Relaxed crystal structures

Cu2V2O7 (Fdd2), relaxed in HSE06:
{"group": "Fdd2", "cell": {"a": 8.765, "b": 20.567, "c": 6.36}, "sites": [["Cu", "16b", 0.1199, 0.086, 0], ["V", "16b", 0.098, 0.2993, 0.7286], ["O", "8a", 0, 0, 0.3952], ["O", "16b", 0.0479, 0.2488, 0.2689], ["O", "16b", 0.0564, 0.3554, 0.5304], ["O", "16b", 0.0987, 0.0866, 0.7004]]}

CuV4O11 (Cm), relaxed in HSE06:
{"group": "Cm", "cell": {"a": 15.338, "b": 3.519, "c": 7.274, "beta": 102.53}, "sites": [["Cu", "2a", 0, 0, 0], ["V", "2a", 0.1089, 0, 0.6571], ["V", "2a", 0.3477, 0, 0.7064], ["V", "2a", 0.6746, 0, 0.3635], ["V", "2a", 0.8793, 0, 0.3544], ["O", "2a", 0.0096, 0, 0.5269], ["O", "2a", 0.0934, 0, 0.8731], ["O", "2a", 0.1884, 0, 0.4373], ["O", "2a", 0.268, 0, 0.8137], ["O", "2a", 0.3821, 0, 0.4285], ["O", "2a", 0.4438, 0, 0.8716], ["O", "2a", 0.5859, 0, 0.2033], ["O", "2a", 0.6405, 0, 0.6105], ["O", "2a", 0.7643, 0, 0.2472], ["O", "2a", 0.8406, 0, 0.6191], ["O", "2a", 0.9232, 0, 0.1724]]}
